Relaxed structures: P21/m Zn3Mo2O9(001) on I-42d CuInSe2(101)

2 cells of Zn3Mo2O9(001) on 3 of CuInSe2(101), with [010] along [11-1]; the film is strained by +2.7% and +0.2% in the plane and −1.2% along its normal. The learned potential PET-MAD placed the film on the substrate, for up to three pairs of terminations. DFT then relaxed up to 6 Å on each side of the interface, with the rest of the substrate held and the rest of the film rigid, and the same atoms of each slab alone.

The interface (30 Cu, 30 In, 24 Mo, 108 O, 60 Se and 36 Zn atoms), relaxed in r2SCAN+rVV10:
288
Lattice="-2.893 6.4874 0 -14.4651 -6.4874 0 0 0 61.44" pbc="T T F"
Se -12.857 -4.429 6.932
Se -9.964 2.059 6.932
Se -4.178 2.059 6.932
Cu -14.464 -5.808 7.706
Cu -11.571 0.68 7.706
Cu -5.785 0.68 7.706
Cu -14.17 -3.112 8.3
Cu -8.384 -3.112 8.3
Cu -5.491 3.376 8.3
Se -13.161 -0.758 8.479
Se -7.375 -0.758 8.479
Se -4.482 5.729 8.479
In -11.69 -5.101 9.124
In -8.797 1.387 9.124
In -3.011 1.387 9.124
Se -15.82 -3.203 9.938
Se -10.034 -3.203 9.938
Se -7.141 3.284 9.938
In -11.594 -1.179 10.527
In -5.808 -1.179 10.527
In -2.915 5.309 10.527
Se -13.01 -5.686 11.33
Se -10.117 0.802 11.33
Se -4.331 0.802 11.33
Cu -14.465 -3.834 11.822
Cu -8.679 -3.834 11.822
Cu -5.786 2.654 11.822
Se -13.193 -1.889 12.469
Se -7.407 -1.889 12.469
Se -4.514 4.598 12.469
Cu -14.465 0.055 13.116
Cu -8.679 0.055 13.116
Cu -2.893 0.055 13.116
Se -13.019 1.922 13.607
Se -7.233 1.922 13.607
Se -1.447 1.921 13.607
In -11.572 -2.544 14.411
In -5.786 -2.544 14.411
In -2.893 3.944 14.411
Se -15.737 -0.599 15.058
Se -9.951 -0.599 15.058
Se -4.165 -0.599 15.058
In -14.465 -5.142 15.706
In -11.572 1.345 15.706
In -5.786 1.345 15.706
Se -13.019 -3.12 16.51
Se -7.233 -3.12 16.51
Se -4.34 3.368 16.51
Cu -14.465 -1.253 17
Cu -8.679 -1.253 17
Cu -2.893 -1.253 17
Se -13.193 0.691 17.648
Se -7.407 0.691 17.648
Se -1.621 0.691 17.648
Cu -11.572 -3.852 18.295
Cu -8.679 2.635 18.295
Cu -2.893 2.635 18.295
Se -15.912 -1.986 18.786
Se -10.126 -1.986 18.786
Se -7.233 4.502 18.786
In -14.465 -6.451 19.59
In -11.572 0.037 19.59
In -5.786 0.037 19.59
Se -12.844 -4.506 20.237
Se -9.951 1.981 20.237
Se -4.165 1.981 20.237
In -14.465 -2.562 20.885
In -8.679 -2.562 20.885
In -5.786 3.926 20.885
Se -13.019 -0.54 21.688
Se -7.233 -0.54 21.688
Se -1.447 -0.54 21.688
Cu -11.572 -5.16 22.179
Cu -8.679 1.327 22.179
Cu -2.893 1.327 22.179
Se -10.3 -3.216 22.827
Se -7.407 3.271 22.827
Se -1.621 3.271 22.827
Cu -11.572 -1.272 23.474
Cu -5.786 -1.272 23.474
Cu -2.893 5.216 23.474
Se -15.912 0.595 23.965
Se -10.126 0.595 23.965
Se -4.34 0.595 23.965
In -14.465 -3.87 24.769
In -8.679 -3.87 24.769
In -5.786 2.617 24.769
Se -12.844 -1.926 25.416
Se -7.058 -1.926 25.416
Se -4.165 4.561 25.416
In -14.465 0.018 26.064
In -8.679 0.018 26.064
In -2.893 0.018 26.064
Se -10.134 -4.46 26.871
Se -7.195 2.003 26.859
Se -1.453 2.063 26.856
Cu -11.525 -2.554 27.329
Cu -5.632 -2.522 27.272
Cu -2.891 3.949 27.365
Se -10.322 -0.577 28.019
Se -16.023 -0.675 28.072
Se -4.378 -0.679 28.12
Cu -14.48 -5.242 28.588
Cu -5.751 1.213 28.631
Cu -11.764 1.251 28.811
Se -10.215 3.165 28.831
Se -13.029 -3.317 29.048
Se -4.449 3.219 29.059
In -8.383 -1.103 29.684
In -14.443 -1.364 30.09
In -5.695 5.161 30.316
Se -1.181 0.645 30.572
Se -6.96 0.768 30.666
In -11.165 -3.487 30.814
Se -12.934 0.651 30.823
In -8.681 2.626 30.795
In -2.926 2.463 30.944
Se -9.438 -1.853 31.895
Se -4.836 -1.79 31.965
Se -15.911 -2.277 32.129
O -10.326 2.113 32.11
O -12.516 -2.399 32.247
O -4.414 1.5 32.239
O -4.507 4.798 32.587
Mo -10.89 2.329 33.757
Mo -4.939 1.504 33.935
Mo -12.514 -2.18 33.979
O -1.187 0.875 33.989
O -12.551 1.738 34.075
Mo -4.139 5.579 34.101
Zn -1.737 2.771 34.193
Zn -9.141 -0.819 34.324
O -6.535 2.281 34.266
Zn -7.103 4.321 34.342
O -7.771 -2.521 34.434
O -10.996 -1.459 34.463
O -13.833 -1.073 34.482
O -12.578 -3.844 34.65
O -5.088 -0.12 34.612
O -9.745 1.281 34.609
Zn -14.141 0.96 34.722
O -3.644 2.412 34.695
O -2.598 5.009 34.789
O -5.483 5.105 35.154
O -15.3 -3.438 35.936
O -8.067 -0.226 35.893
Zn -7.992 1.75 35.853
Zn -15.467 -1.484 36.036
O -8.099 3.708 35.981
Zn -13.861 -4.702 36.148
Zn -6.649 -1.526 36.055
O -15.33 0.458 36.135
O -10.913 -1.534 37.243
O -3.648 1.625 37.273
O -0.764 0.71 37.414
O -8.019 -2.518 37.472
Zn -9.162 -0.656 37.487
O -9.732 1.372 37.498
O -6.516 2.053 37.501
Zn -1.947 2.519 37.468
O -2.509 4.561 37.545
O -13.778 -1.223 37.583
O -5.438 -0.601 37.646
O -12.641 -3.847 37.653
Zn -7.143 4.085 37.673
Zn -14.36 0.813 37.781
O -12.601 1.628 37.837
O -5.378 4.87 37.996
Mo -12.342 -2.146 38.068
Mo -5.109 1.098 38.068
Mo -11.025 2.35 38.202
Mo -3.793 5.594 38.202
O -9.009 -0.64 39.426
O -1.776 2.604 39.426
O -14.988 0.572 39.572
O -7.756 3.816 39.572
O -12.031 -1.999 39.792
O -4.799 1.244 39.792
O -10.77 2.459 39.937
O -3.537 5.703 39.937
Mo -8.757 -0.532 41.162
Mo -1.525 2.711 41.162
Mo -14.676 0.719 41.296
Mo -7.444 3.962 41.296
O -14.409 -3.04 41.441
O -7.177 0.203 41.441
Zn -12.628 -2.264 41.628
Zn -5.396 0.98 41.628
O -11.485 -4.07 41.745
O -4.253 -0.826 41.745
O -13.219 -0.179 41.748
O -5.986 3.065 41.748
O -8.883 -2.149 41.9
O -10.018 0.451 41.922
O -1.65 1.095 41.9
Zn -10.606 2.537 41.865
O -2.785 3.694 41.922
Zn -3.374 5.78 41.865
O -16.058 0.058 42.176
O -8.826 3.302 42.176
Zn -10.27 -3.155 43.344
O -11.705 -1.844 43.302
Zn -11.714 0.091 43.346
Zn -3.037 0.089 43.344
O -4.472 1.4 43.302
Zn -4.482 3.335 43.346
O -11.724 2.028 43.388
O -4.492 5.271 43.388
O -14.602 -3.126 44.518
O -7.37 0.118 44.518
O -11.653 -4.158 44.787
Zn -12.826 -2.351 44.825
O -4.42 -0.915 44.787
O -13.414 -0.272 44.767
Zn -5.593 0.893 44.825
O -6.182 2.971 44.767
O -9.052 -2.236 44.944
O -10.213 0.365 44.943
O -1.819 1.007 44.944
O -2.98 3.608 44.943
Zn -10.803 2.447 45.065
Zn -3.57 5.691 45.065
O -16.256 -0.018 45.254
O -9.023 3.226 45.254
Mo -8.757 -0.538 45.394
Mo -1.524 2.706 45.394
Mo -14.673 0.714 45.529
Mo -7.44 3.958 45.529
O -12.656 -2.276 46.753
O -5.423 0.968 46.753
O -11.403 2.18 46.899
O -4.171 5.424 46.899
O -15.679 -3.635 47.119
O -8.446 -0.391 47.119
O -14.417 0.823 47.264
O -7.184 4.067 47.264
Mo -12.405 -2.168 48.489
Mo -5.172 1.076 48.489
Mo -11.091 2.326 48.623
Mo -3.858 5.57 48.623
O -10.824 -1.432 48.768
O -3.592 1.811 48.768
Zn -9.041 -0.645 48.925
Zn -1.809 2.599 48.925
O -7.921 -2.469 49.068
O -0.688 0.774 49.068
O -9.641 1.411 49.072
O -2.408 4.655 49.072
O -12.491 -3.772 49.241
O -13.666 -1.176 49.242
O -5.258 -0.528 49.241
Zn -14.258 0.887 49.178
O -6.434 2.068 49.242
Zn -7.025 4.131 49.178
O -12.49 1.694 49.507
O -5.258 4.937 49.507
O -15.342 -3.479 50.59
O -8.109 -0.235 50.59
O -15.393 0.388 50.69
O -8.161 3.632 50.69
Zn -13.935 -4.798 50.77
Zn -15.401 -1.55 50.78
Zn -6.702 -1.554 50.77
Zn -8.168 1.693 50.78
Zn -9.415 -0.828 51.884
Zn -2.182 2.416 51.884
O -11.121 -1.586 52
O -3.889 1.657 52
O -8.185 -2.5 52.125
O -0.952 0.743 52.125
O -9.842 1.212 52.125
O -2.61 4.456 52.125
Zn -14.318 0.869 52.222
Zn -7.086 4.113 52.222
O -12.759 -3.996 52.39
O -14.004 -1.206 52.393
O -5.526 -0.752 52.39
O -6.772 2.038 52.393
Mo -12.563 -2.236 52.832
Mo -5.331 1.008 52.832
O -12.705 1.597 52.822
O -5.472 4.84 52.822
Mo -11.074 2.327 52.882
Mo -3.841 5.571 52.882
O -12.304 -2.13 54.488
O -5.071 1.113 54.488
O -10.637 2.517 54.495
O -3.405 5.761 54.495

The strained slab of P21/m Zn3Mo2O9(001) alone (24 Mo, 108 O and 36 Zn atoms), relaxed in r2SCAN+rVV10:
168
Lattice="-2.893 6.4874 0 -14.4651 -6.4874 0 0 0 35.84" pbc="T T F"
O -12.768 -2.306 6.783
O -5.531 0.938 6.78
O -11.118 2.335 6.771
O -3.878 5.582 6.768
Mo -12.347 -2.117 8.4
Mo -5.114 1.126 8.399
Mo -10.867 2.441 8.43
Mo -3.633 5.685 8.428
O -10.717 -1.388 8.459
O -3.485 1.855 8.462
O -7.773 -2.293 8.887
O -0.54 0.95 8.888
O -9.425 1.419 8.88
O -2.192 4.663 8.88
Zn -9.104 -0.661 9.05
Zn -1.871 2.583 9.051
O -12.354 -3.772 9.163
O -13.583 -1.016 9.162
O -5.122 -0.529 9.161
O -6.352 2.226 9.159
O -5.078 5.033 9.248
O -12.309 1.791 9.257
Zn -14.011 1.033 9.406
Zn -6.779 4.276 9.404
Zn -13.831 -4.723 10.514
Zn -15.262 -1.488 10.501
Zn -6.598 -1.478 10.512
Zn -8.03 1.756 10.501
O -15.27 -3.426 10.586
O -8.038 -0.182 10.586
O -15.32 0.441 10.686
O -8.087 3.685 10.685
O -10.944 -1.498 11.76
O -3.711 1.746 11.76
O -8.03 -2.51 12.034
O -0.797 0.734 12.034
O -9.771 1.374 12.03
O -2.538 4.617 12.03
Zn -9.175 -0.688 12.097
Zn -1.942 2.556 12.097
O -12.639 -3.814 12.203
O -13.795 -1.207 12.2
O -5.406 -0.57 12.202
O -6.563 2.037 12.2
Zn -14.394 0.851 12.355
Zn -7.162 4.095 12.355
O -12.623 1.663 12.488
O -5.39 4.907 12.487
Mo -12.345 -2.123 12.649
Mo -5.112 1.12 12.649
Mo -11.028 2.373 12.783
Mo -3.796 5.616 12.783
O -9.011 -0.618 14.007
O -1.779 2.626 14.007
O -14.991 0.594 14.153
O -7.759 3.838 14.153
O -12.034 -1.977 14.373
O -4.802 1.267 14.373
O -10.772 2.481 14.518
O -3.54 5.725 14.518
Mo -8.76 -0.51 15.743
Mo -1.528 2.734 15.743
Mo -14.679 0.741 15.877
Mo -7.447 3.985 15.877
O -14.412 -3.018 16.022
O -7.18 0.226 16.022
Zn -12.631 -2.242 16.209
Zn -5.398 1.002 16.209
O -11.488 -4.047 16.326
O -4.256 -0.804 16.326
O -13.222 -0.156 16.329
O -5.989 3.087 16.329
Zn -10.609 2.559 16.446
Zn -3.377 5.803 16.446
O -8.886 -2.126 16.481
O -10.021 0.473 16.503
O -1.653 1.117 16.481
O -2.788 3.717 16.503
O -16.061 0.08 16.757
O -8.829 3.324 16.757
Zn -10.273 -3.133 17.925
O -11.707 -1.822 17.883
Zn -11.717 0.114 17.927
Zn -3.04 0.111 17.925
O -4.475 1.422 17.883
Zn -4.485 3.357 17.927
O -11.727 2.05 17.969
O -4.495 5.294 17.969
O -14.605 -3.104 19.099
O -7.373 0.14 19.099
O -13.417 -0.25 19.348
O -6.184 2.994 19.348
O -11.656 -4.136 19.369
Zn -12.829 -2.329 19.406
O -4.423 -0.892 19.369
Zn -5.596 0.915 19.406
O -9.055 -2.214 19.525
O -10.216 0.387 19.524
O -1.822 1.03 19.525
O -2.983 3.631 19.524
Zn -10.806 2.47 19.646
Zn -3.573 5.713 19.646
O -16.259 0.005 19.835
O -9.026 3.248 19.835
Mo -8.759 -0.516 19.976
Mo -1.527 2.728 19.976
Mo -14.676 0.737 20.11
Mo -7.443 3.98 20.11
O -12.659 -2.253 21.334
O -5.426 0.99 21.334
O -11.406 2.202 21.48
O -4.173 5.446 21.48
O -15.682 -3.613 21.7
O -8.449 -0.369 21.7
O -14.42 0.845 21.845
O -7.187 4.089 21.845
Mo -12.408 -2.146 23.07
Mo -5.175 1.098 23.07
Mo -11.094 2.349 23.204
Mo -3.861 5.593 23.204
O -10.827 -1.41 23.349
O -3.595 1.834 23.349
Zn -9.044 -0.622 23.506
Zn -1.812 2.621 23.506
O -7.924 -2.447 23.65
O -0.691 0.797 23.65
O -9.644 1.434 23.654
O -2.411 4.677 23.654
O -12.494 -3.749 23.822
O -13.669 -1.153 23.823
O -5.261 -0.506 23.822
Zn -14.261 0.91 23.759
O -6.436 2.09 23.823
Zn -7.028 4.153 23.759
O -12.493 1.716 24.088
O -5.26 4.96 24.088
O -15.345 -3.457 25.171
O -8.112 -0.213 25.171
O -15.396 0.411 25.271
O -8.163 3.654 25.271
Zn -13.938 -4.776 25.352
Zn -15.404 -1.528 25.361
Zn -6.705 -1.532 25.352
Zn -8.171 1.716 25.361
Zn -9.418 -0.806 26.465
Zn -2.185 2.438 26.465
O -11.124 -1.564 26.581
O -3.892 1.679 26.581
O -8.188 -2.478 26.706
O -0.955 0.766 26.706
O -9.845 1.235 26.706
O -2.612 4.478 26.706
Zn -14.321 0.891 26.804
Zn -7.088 4.135 26.804
O -12.762 -3.974 26.971
O -14.007 -1.183 26.974
O -5.529 -0.73 26.971
O -6.775 2.06 26.974
Mo -12.566 -2.213 27.413
Mo -5.333 1.03 27.413
O -12.708 1.619 27.404
O -5.475 4.863 27.404
Mo -11.077 2.349 27.463
Mo -3.844 5.593 27.463
O -12.307 -2.108 29.07
O -5.074 1.136 29.07
O -10.64 2.539 29.077
O -3.408 5.783 29.077

The interface (30 Cu, 30 In, 24 Mo, 108 O, 60 Se and 36 Zn atoms), relaxed in r2SCAN+rVV10:
288
Lattice="-2.893 6.4874 0 -14.4651 -6.4874 0 0 0 61.44" pbc="T T F"
Se -13.08 -0.687 6.904
Se -7.294 -0.687 6.904
Se -4.401 5.8 6.904
Se -15.65 -3.128 8.072
Se -9.864 -3.128 8.072
Se -6.971 3.359 8.072
In -14.028 1.174 8.28
In -8.242 1.174 8.28
In -2.456 1.174 8.28
In -11.549 -1.331 8.846
In -5.763 -1.331 8.846
In -2.87 5.156 8.846
Se -13.145 -5.708 9.807
Se -10.252 0.78 9.807
Se -4.466 0.78 9.807
Cu -14.609 -3.773 10.129
Cu -8.823 -3.773 10.129
Cu -5.93 2.715 10.129
Se -13.173 -1.92 10.842
Se -7.387 -1.92 10.842
Se -4.494 4.567 10.842
Cu -14.447 0.029 11.471
Cu -8.661 0.029 11.471
Cu -2.875 0.029 11.471
Se -13.031 1.921 11.998
Se -7.245 1.921 11.998
Se -1.458 1.921 11.998
In -11.572 -2.544 12.793
In -5.786 -2.544 12.793
In -2.893 3.944 12.793
Se -15.737 -0.599 13.44
Se -9.951 -0.599 13.44
Se -4.165 -0.599 13.44
In -14.465 -5.142 14.087
In -11.572 1.345 14.087
In -5.786 1.345 14.087
Se -13.019 -3.12 14.891
Se -7.233 -3.12 14.891
Se -4.34 3.368 14.891
Cu -14.465 -1.253 15.382
Cu -8.679 -1.253 15.382
Cu -2.893 -1.253 15.382
Se -13.193 0.691 16.03
Se -7.407 0.691 16.03
Se -1.621 0.691 16.03
Cu -11.572 -3.852 16.677
Cu -8.679 2.635 16.677
Cu -2.893 2.635 16.677
Se -15.912 -1.986 17.168
Se -10.126 -1.986 17.168
Se -7.233 4.502 17.168
In -14.465 -6.451 17.972
In -11.572 0.037 17.972
In -5.786 0.037 17.972
Se -12.844 -4.506 18.619
Se -9.951 1.981 18.619
Se -4.165 1.981 18.619
In -14.465 -2.562 19.266
In -8.679 -2.562 19.266
In -5.786 3.926 19.266
Se -13.019 -0.54 20.07
Se -7.233 -0.54 20.07
Se -1.447 -0.54 20.07
Cu -11.572 -5.16 20.561
Cu -8.679 1.327 20.561
Cu -2.893 1.327 20.561
Se -10.3 -3.216 21.208
Se -7.407 3.271 21.208
Se -1.621 3.271 21.208
Cu -11.572 -1.272 21.856
Cu -5.786 -1.272 21.856
Cu -2.893 5.216 21.856
Se -15.912 0.595 22.347
Se -10.126 0.595 22.347
Se -4.34 0.595 22.347
In -14.465 -3.87 23.15
In -8.679 -3.87 23.15
In -5.786 2.617 23.15
Se -12.844 -1.926 23.798
Se -7.058 -1.926 23.798
Se -4.165 4.561 23.798
In -14.465 0.018 24.445
In -8.679 0.018 24.445
In -2.893 0.018 24.445
Se -10.126 -4.447 25.249
Se -7.233 2.041 25.249
Se -1.447 2.041 25.249
Cu -11.572 -2.58 25.74
Cu -5.786 -2.58 25.74
Cu -2.893 3.907 25.74
Se -16.086 -0.636 26.387
Se -10.3 -0.636 26.387
Se -4.514 -0.636 26.387
Cu -14.362 -5.094 26.979
Cu -5.823 1.268 27.016
Cu -11.573 1.321 27.058
Se -4.354 3.112 27.477
Se -10.125 3.199 27.528
Se -12.926 -3.315 27.645
In -14.381 -1.253 28.277
In -5.771 5.147 28.265
In -8.681 -1.27 28.378
Se -1.252 0.583 28.827
Se -7.024 0.705 28.993
Se -12.927 0.809 29.014
In -2.834 2.51 29.513
In -8.655 2.662 29.633
In -11.746 -3.914 30.035
Se -15.985 -1.878 30.241
Se -4.407 -1.678 30.348
Se -10.335 -1.637 30.413
Cu -11.19 0.666 30.578
Cu -5.416 0.592 30.829
Cu -3.345 6.156 30.879
Cu -8.704 -3.031 31.22
Cu -5.459 3.699 31.209
Cu -14.419 -3.219 31.298
Se -13.379 -5.196 31.747
Se -9.859 2.128 31.821
Se -3.892 2.154 31.851
O -1.88 -0.79 32.166
O -10.227 -4.193 32.28
O -6.795 1.03 32.278
O -13.533 -1.838 32.505
O -4.174 -1.578 33.814
Mo -2.516 -0.897 33.805
Mo -10.013 -4.109 34.005
Mo -6.876 0.969 33.996
Mo -14.1 -1.956 34.14
Zn -13.266 -5.479 34.219
O -15.649 -1.068 34.31
O -7.112 -0.773 34.408
O -14.401 -3.678 34.512
O -9.855 -2.361 34.502
Zn -5.78 -2.402 34.456
O -11.526 1.326 34.519
O -8.21 2.055 34.54
Zn -3.638 2.465 34.487
O -2.443 0.714 34.564
O -11.501 -4.752 34.651
O -5.359 1.564 34.684
O -4.281 4.506 34.654
Zn -11.036 -0.657 34.831
O -12.793 -1.313 35.169
O -14.133 -6.008 35.958
O -6.862 -2.812 36.033
Zn -8.336 -1.541 35.968
O -2.541 3.057 36.036
Zn -2.557 5.018 35.961
O -9.703 -0.161 36.135
Zn -9.685 1.757 36.108
Zn -1.07 1.801 36.062
O -3.955 -1.485 37.195
O -11.216 -4.737 37.3
O -15.268 -1.114 37.443
Zn -12.988 -5.557 37.49
O -14.124 -3.72 37.502
Zn -5.738 -2.248 37.539
O -6.873 -0.458 37.464
O -8.052 2.144 37.507
O -9.513 -2.405 37.592
O -11.25 1.458 37.627
O -3.99 4.74 37.647
O -2.29 0.848 37.651
Zn -10.648 -0.602 37.796
Zn -3.424 2.681 37.752
O -5.194 1.871 37.935
O -12.398 -1.415 38.009
Mo -9.797 -4.093 38.092
Mo -2.564 -0.849 38.092
Mo -14.006 -2.102 38.227
Mo -6.774 1.142 38.227
O -13.13 -5.599 39.451
O -5.897 -2.355 39.451
O -10.043 -0.323 39.597
O -2.811 2.92 39.597
O -10.107 -4.239 39.817
O -2.874 -0.996 39.817
O -14.262 -2.21 39.962
O -7.029 1.034 39.962
Mo -13.381 -5.706 41.187
Mo -6.149 -2.463 41.187
Mo -10.355 -0.47 41.321
Mo -3.123 2.774 41.321
O -7.729 -3.199 41.466
O -0.497 0.045 41.466
Zn -9.51 -3.975 41.653
Zn -2.278 -0.731 41.653
O -10.653 -2.169 41.77
O -11.813 0.428 41.773
O -3.421 1.075 41.77
O -4.58 3.671 41.773
O -13.256 -4.09 41.925
Zn -14.425 -2.288 41.89
O -6.023 -0.846 41.925
O -15.013 -0.202 41.947
Zn -7.193 0.956 41.89
O -7.781 3.042 41.947
O -8.973 0.191 42.201
O -1.74 3.435 42.201
O -10.434 -4.395 43.327
O -3.201 -1.151 43.327
Zn -11.869 -3.084 43.369
O -13.307 -1.779 43.413
Zn -13.317 0.157 43.371
Zn -4.636 0.16 43.369
O -6.074 1.465 43.413
Zn -6.085 3.401 43.371
O -7.536 -3.113 44.542
O -0.303 0.131 44.542
Zn -9.312 -3.888 44.85
O -10.486 -2.08 44.812
Zn -2.08 -0.644 44.85
O -11.617 0.521 44.791
O -3.253 1.163 44.812
O -4.385 3.765 44.791
O -13.087 -4.002 44.969
O -5.854 -0.759 44.969
O -14.819 -0.116 44.968
O -7.586 3.128 44.968
Zn -14.228 -2.199 45.089
Zn -6.996 1.045 45.089
O -16.008 -2.977 45.278
O -8.776 0.266 45.278
Mo -13.382 -5.701 45.419
Mo -6.149 -2.457 45.419
Mo -10.359 -0.466 45.553
Mo -3.126 2.778 45.553
O -9.482 -3.963 46.777
O -2.25 -0.719 46.777
O -13.628 -1.931 46.924
O -6.396 1.313 46.924
O -13.692 -5.847 47.144
O -6.46 -2.604 47.144
O -10.614 -0.574 47.288
O -3.382 2.669 47.288
Mo -9.734 -4.071 48.513
Mo -2.501 -0.827 48.513
Mo -13.94 -2.078 48.647
Mo -6.708 1.166 48.647
O -11.314 -4.806 48.793
O -4.082 -1.563 48.793
Zn -13.097 -5.594 48.95
Zn -5.865 -2.35 48.95
O -14.217 -3.769 49.093
O -15.391 -1.162 49.097
O -6.985 -0.526 49.093
O -8.158 2.081 49.097
Zn -10.773 -0.638 49.202
Zn -3.541 2.605 49.202
O -9.647 -2.467 49.266
O -2.415 0.777 49.266
O -11.365 1.424 49.266
O -4.133 4.668 49.266
O -12.541 -1.445 49.532
O -5.309 1.799 49.532
O -14.029 -6.003 50.614
O -6.796 -2.76 50.614
O -9.638 -0.14 50.715
O -2.406 3.104 50.715
Zn -8.203 -1.441 50.795
Zn -9.63 1.799 50.805
Zn -0.971 1.803 50.795
Zn -2.398 5.043 50.805
Zn -12.723 -5.411 51.909
Zn -5.491 -2.167 51.909
O -11.017 -4.652 52.025
O -3.784 -1.408 52.025
O -13.954 -3.738 52.15
O -15.189 -0.964 52.149
O -6.721 -0.495 52.15
O -7.957 2.28 52.149
Zn -10.713 -0.62 52.247
Zn -3.481 2.623 52.247
O -9.379 -2.243 52.414
O -2.147 1.001 52.414
O -11.027 1.454 52.418
O -3.795 4.698 52.418
O -12.327 -1.348 52.847
O -5.094 1.896 52.847
Mo -9.575 -4.003 52.856
Mo -13.958 -2.078 52.907
Mo -2.343 -0.759 52.856
Mo -6.725 1.166 52.907
O -9.835 -4.108 54.513
O -14.394 -2.268 54.52
O -2.602 -0.865 54.513
O -7.162 0.975 54.52
